Relaxed structures: Pm-3m RuAl(111) on P6422 TaSi2(0001)

4 cells of RuAl(111) on 3 of TaSi2(0001), with [1-10] along [1-100]; the film is strained by −2.0% and −2.0% in the plane and +1.7% along its normal. The learned potential PET-MAD placed the film on the substrate, for up to three pairs of terminations. DFT then relaxed up to 6 Å on each side of the interface, with the rest of the substrate held and the rest of the film rigid, and the same atoms of each slab alone.

The interface (28 Al, 28 Ru, 36 Si and 18 Ta atoms), relaxed in r2SCAN+rVV10:
110
Lattice="0 8.2571 0 -7.1508 -4.1285 0 0 0 38.4" pbc="T T F"
Si -3.612 -0.725 7.208
Si -5.927 0.728 7.208
Si -1.16 0.728 7.208
Si -5.995 3.403 7.208
Si -1.228 3.403 7.208
Si -3.544 4.857 7.208
Ta -5.958 -2.064 7.316
Ta -3.574 2.064 7.316
Ta -1.191 6.193 7.316
Si -4.764 -1.311 9.412
Ta -2.385 0 9.409
Si -4.768 1.307 9.412
Si -0.001 1.307 9.412
Si -7.148 2.818 9.412
Si -2.38 2.818 9.412
Ta -4.768 4.128 9.409
Ta -0.001 4.128 9.409
Si -2.385 5.436 9.412
Si -6.011 -3.463 11.579
Ta -3.576 -2.064 11.575
Si -5.908 -0.662 11.577
Si -3.627 0.665 11.579
Ta -5.959 2.064 11.575
Ta -1.192 2.064 11.575
Si -3.525 3.466 11.577
Si -1.244 4.794 11.579
Si -1.141 7.595 11.577
Ta -3.594 2.065 13.741
Si -6.042 3.468 13.748
Ta -5.94 -2.052 13.765
Si -3.638 -0.648 13.784
Si -1.135 0.647 13.769
Si -5.879 0.656 13.797
Si -1.243 3.484 13.756
Si -3.494 4.789 13.761
Ta -1.193 6.188 13.779
Si -7.108 -2.857 15.893
Ta -2.365 -0.001 15.938
Si -2.399 2.778 15.865
Ta -4.773 4.122 15.867
Ta -7.144 -0.01 15.959
Si -4.731 1.301 15.997
Si -0.005 6.918 15.994
Si -4.686 -1.37 16.114
Si -2.429 5.499 16.078
Ta -1.214 2.03 17.952
Si -3.474 3.547 17.956
Si -6.055 -0.805 18.212
Si -1.099 -0.599 18.223
Ta -5.975 2.013 18.163
Si -1.224 4.641 18.212
Si -6.087 4.716 18.213
Ta -3.547 6.161 18.844
Si -3.478 1.77 19.468
Ru -4.767 -0.086 19.983
Ru -4.682 3.979 19.985
Ru -1.126 6.105 19.984
Ru -1.083 1.956 20.368
Al -2.374 -0.19 20.941
Al -5.778 -2.221 20.951
Al -5.934 1.958 21.047
Al -2.359 4.081 20.953
Ru -7.132 -0.2 21.709
Ru -7.142 4.063 21.718
Ru -3.486 1.931 21.797
Ru -3.511 6.076 21.754
Al -4.73 -0.135 22.677
Al -4.73 3.991 22.671
Al -1.126 6.06 22.67
Al -1.151 1.924 22.892
Ru -5.896 -2.208 23.561
Ru -2.351 -0.157 23.572
Ru -5.908 1.92 23.554
Ru -2.35 4.008 23.564
Al -7.111 -0.145 24.398
Al -7.106 3.984 24.401
Al -3.528 6.052 24.439
Al -3.526 1.924 24.454
Ru -4.729 -0.145 25.29
Ru -4.723 3.988 25.293
Ru -1.135 6.047 25.293
Ru -1.138 1.917 25.354
Al -5.908 -2.204 26.186
Al -2.333 -0.14 26.186
Al -5.908 1.924 26.186
Al -2.333 3.988 26.186
Ru -7.1 -0.14 27.049
Ru -3.524 1.924 27.049
Ru -7.1 3.989 27.049
Ru -3.524 6.053 27.049
Al -4.717 -0.14 27.92
Al -1.141 1.924 27.92
Al -4.717 3.988 27.92
Al -1.141 6.053 27.92
Ru -5.908 -2.205 28.785
Ru -2.333 -0.141 28.785
Ru -5.908 1.923 28.785
Ru -2.333 3.987 28.785
Al -7.101 -0.14 29.626
Al -3.526 1.924 29.626
Al -7.101 3.989 29.626
Al -3.526 6.053 29.626
Ru -4.716 -0.139 30.574
Ru -1.141 1.926 30.574
Ru -4.716 3.99 30.574
Ru -1.141 6.054 30.574
Al -5.91 -2.203 31.303
Al -2.334 -0.138 31.303
Al -5.91 1.926 31.303
Al -2.334 3.99 31.303

The strained slab of Pm-3m RuAl(111) alone (28 Al and 28 Ru atoms), relaxed in r2SCAN+rVV10:
56
Lattice="0 8.2571 0 -7.1508 -4.1285 0 0 0 25.6" pbc="T T F"
Ru -4.691 -0.137 7.222
Ru -1.116 1.927 7.222
Ru -4.691 3.992 7.222
Ru -1.116 6.056 7.222
Al -5.887 -2.208 8.018
Al -2.311 -0.143 8.018
Al -5.887 1.921 8.018
Al -2.311 3.985 8.018
Ru -7.079 -0.143 8.828
Ru -3.503 1.921 8.828
Ru -7.079 3.985 8.828
Ru -3.503 6.05 8.828
Al -4.702 -0.155 9.727
Al -1.127 1.909 9.727
Al -4.702 3.974 9.727
Al -1.127 6.038 9.727
Ru -5.895 -2.221 10.597
Ru -2.32 -0.157 10.597
Ru -5.895 1.907 10.597
Ru -2.32 3.972 10.597
Al -7.092 -0.166 11.455
Al -3.517 1.898 11.455
Al -7.092 3.962 11.455
Al -3.517 6.027 11.455
Ru -4.71 -0.168 12.308
Ru -1.135 1.897 12.308
Ru -4.71 3.961 12.308
Ru -1.135 6.025 12.308
Al -5.9 -2.229 13.209
Al -2.325 -0.165 13.209
Al -5.9 1.9 13.209
Al -2.325 3.964 13.209
Ru -7.092 -0.165 14.073
Ru -3.516 1.9 14.073
Ru -7.092 3.964 14.073
Ru -3.516 6.028 14.073
Al -4.709 -0.165 14.943
Al -1.133 1.899 14.943
Al -4.709 3.964 14.943
Al -1.133 6.028 14.943
Ru -5.9 -2.23 15.809
Ru -2.325 -0.166 15.809
Ru -5.9 1.898 15.809
Ru -2.325 3.963 15.809
Al -7.093 -0.165 16.65
Al -3.518 1.9 16.65
Al -7.093 3.964 16.65
Al -3.518 6.028 16.65
Ru -4.708 -0.163 17.597
Ru -1.133 1.901 17.597
Ru -4.708 3.965 17.597
Ru -1.133 6.029 17.597
Al -5.902 -2.228 18.326
Al -2.327 -0.163 18.326
Al -5.902 1.901 18.326
Al -2.327 3.965 18.326

The interface (28 Al, 28 Ru, 36 Si and 18 Ta atoms), relaxed in r2SCAN+rVV10:
110
Lattice="0 8.2571 0 -7.1508 -4.1285 0 0 0 38.4" pbc="T T F"
Si -3.612 -0.725 7.279
Si -5.927 0.728 7.278
Si -1.16 0.728 7.278
Si -5.995 3.403 7.279
Si -1.228 3.403 7.279
Si -3.544 4.857 7.278
Ta -5.958 -2.064 7.386
Ta -3.574 2.064 7.386
Ta -1.191 6.193 7.386
Si -4.764 -1.311 9.482
Ta -2.385 0 9.479
Si -4.768 1.307 9.482
Si -0.001 1.307 9.482
Si -7.148 2.818 9.482
Si -2.38 2.818 9.482
Ta -4.768 4.128 9.479
Ta -0.001 4.128 9.479
Si -2.385 5.436 9.482
Si -6.011 -3.463 11.649
Ta -3.576 -2.064 11.645
Si -5.908 -0.662 11.648
Si -3.627 0.665 11.649
Ta -5.959 2.064 11.645
Ta -1.192 2.064 11.645
Si -3.525 3.466 11.648
Si -1.244 4.794 11.649
Si -1.141 7.595 11.648
Ta -5.962 -2.068 13.818
Si -3.631 -0.647 13.823
Si -5.899 0.658 13.846
Si -1.127 0.661 13.842
Ta -3.581 2.065 13.836
Si -6.024 3.47 13.832
Si -3.522 4.781 13.82
Ta -1.181 6.197 13.843
Si -1.248 3.465 13.85
Si -4.786 -1.25 15.959
Ta -7.148 0.017 16.042
Ta -2.385 -0.003 16.019
Si -0.015 1.312 16.03
Si -2.37 2.795 16.036
Ta -4.771 4.124 15.995
Si -2.379 5.41 15.956
Si -4.787 1.321 16.067
Si -7.128 2.816 16.072
Ta -3.606 6.165 18.004
Si -5.865 -3.377 18.247
Si -5.896 -0.868 18.223
Si -3.631 0.67 18.214
Si -3.576 3.538 18.249
Si -1.369 4.794 18.223
Si -1.201 7.493 18.207
Ta -5.92 2.101 18.278
Ta -1.189 2.065 18.283
Al -0.032 0.078 20.173
Al -3.491 2.077 20.185
Al -0.044 4.043 20.171
Ru -4.77 0.001 20.325
Ru -1.181 6.188 20.321
Ru -4.763 4.143 20.488
Al -3.563 6.192 20.46
Ru -1.192 2.063 20.95
Al -5.962 2.06 21.666
Al -5.939 -2.073 21.818
Al -2.396 -0.019 21.825
Al -2.404 4.14 21.823
Ru -7.141 0.023 22.564
Ru -3.607 2.052 22.582
Ru -7.15 4.095 22.574
Ru -3.573 -2.059 22.702
Al -4.788 0.016 23.526
Al -4.785 4.103 23.498
Al -1.17 6.186 23.527
Al -1.199 2.055 23.573
Ru -5.956 -2.069 24.37
Ru -2.396 -0.019 24.38
Ru -5.966 2.058 24.357
Ru -2.393 4.131 24.372
Al -3.581 2.06 25.223
Al -0.007 4.121 25.225
Al -0.004 8.253 25.222
Al -3.584 6.184 25.281
Ru -4.773 -0.005 26.143
Ru -1.197 2.06 26.143
Ru -4.773 4.124 26.143
Ru -1.197 6.188 26.143
Al -5.965 -2.069 27.015
Al -2.389 -0.005 27.015
Al -5.965 2.06 27.015
Al -2.389 4.124 27.015
Ru -3.58 2.059 27.856
Ru -0.004 4.124 27.856
Ru -3.58 6.188 27.856
Ru -0.004 8.252 27.856
Al -4.773 -0.005 28.725
Al -1.198 2.06 28.725
Al -4.773 4.124 28.725
Al -1.198 6.188 28.725
Ru -5.967 -2.07 29.649
Ru -2.391 -0.006 29.649
Ru -5.967 2.058 29.649
Ru -2.391 4.123 29.649
Al -3.583 2.059 30.454
Al -0.007 4.123 30.454
Al -3.583 6.187 30.454
Al -0.007 8.252 30.454
Ru -4.773 -0.007 31.199
Ru -1.198 2.058 31.199
Ru -4.773 4.122 31.199
Ru -1.198 6.186 31.199

The strained slab of Pm-3m RuAl(111) alone (28 Al and 28 Ru atoms), relaxed in r2SCAN+rVV10:
56
Lattice="0 8.2571 0 -7.1508 -4.1285 0 0 0 25.6" pbc="T T F"
Al -3.576 2.063 7.273
Al -0.001 4.126 7.273
Al -3.577 6.19 7.273
Al -0.001 8.256 7.273
Ru -4.767 0.001 7.983
Ru -1.192 2.065 7.984
Ru -4.767 4.129 7.984
Ru -1.192 6.194 7.983
Al -5.96 -2.065 8.949
Al -2.385 -0.001 8.949
Al -5.96 2.063 8.949
Al -2.384 4.128 8.949
Ru -3.575 -2.063 9.777
Ru 0 0.002 9.778
Ru -3.575 2.066 9.778
Ru 0 4.13 9.777
Al -4.77 -0.003 10.631
Al -1.194 2.061 10.631
Al -4.77 4.125 10.631
Al -1.194 6.189 10.631
Ru -5.963 -2.07 11.521
Ru -2.388 -0.006 11.522
Ru -5.963 2.059 11.522
Ru -2.388 4.123 11.521
Al -3.581 2.058 12.368
Al -0.005 4.122 12.368
Al -3.581 6.186 12.368
Al -0.005 8.251 12.368
Ru -4.771 -0.004 13.271
Ru -1.196 2.06 13.271
Ru -4.771 4.125 13.271
Ru -1.196 6.189 13.271
Al -5.963 -2.068 14.142
Al -2.388 -0.004 14.142
Al -5.963 2.06 14.142
Al -2.388 4.125 14.142
Ru -3.579 2.06 14.983
Ru -0.003 4.124 14.983
Ru -3.579 6.188 14.983
Ru -0.003 8.253 14.983
Al -4.772 -0.004 15.852
Al -1.197 2.06 15.852
Al -4.772 4.125 15.852
Al -1.197 6.189 15.852
Ru -5.966 -2.07 16.776
Ru -2.39 -0.005 16.776
Ru -5.966 2.059 16.776
Ru -2.39 4.123 16.776
Al -3.581 2.06 17.581
Al -0.006 4.124 17.581
Al -3.581 6.188 17.581
Al -0.006 8.252 17.581
Ru -4.772 -0.006 18.326
Ru -1.196 2.058 18.326
Ru -4.772 4.122 18.326
Ru -1.196 6.187 18.326
